Relaxed structures: PbI2 on MoSTe

In the stack, the two sheets are strained by up to about 3% to share a cell.

The stack (I8Mo7Pb4S7Te7), relaxed in r2SCAN+rVV10:
33
Lattice="9.0021 0 0 -4.501 7.796 0 0 0 25.0087" pbc="T T F"
S 3.859 0.743 7.018
S 0.646 1.857 7.019
S 6.43 2.971 7.018
S 3.214 4.083 7.02
S 0.001 5.196 7.013
S -3.216 6.31 7.017
S 2.57 7.425 7.018
Mo -0.001 0.001 8.471
Mo 5.789 1.114 8.473
Mo 2.572 2.227 8.475
Mo -0.645 3.338 8.466
Mo 5.142 4.456 8.473
Mo 1.931 5.568 8.468
Mo -1.286 6.684 8.463
Te 3.864 0.738 10.342
Te 0.639 1.857 10.346
Te 6.429 2.975 10.344
Te 3.212 4.083 10.349
Te -0.004 5.196 10.325
Te -3.209 6.316 10.339
Te 2.573 7.42 10.345
I 2.558 1.472 14.201
I 7.063 1.468 14.201
I 0.315 5.37 14.22
I 4.807 5.362 14.203
Pb 0.309 0.171 16.128
Pb 4.812 0.171 16.13
Pb -1.942 4.067 16.13
Pb 2.562 4.068 16.13
I 0.309 2.767 18.037
I 4.812 2.769 18.038
I -1.94 6.667 18.036
I 2.561 6.667 18.037
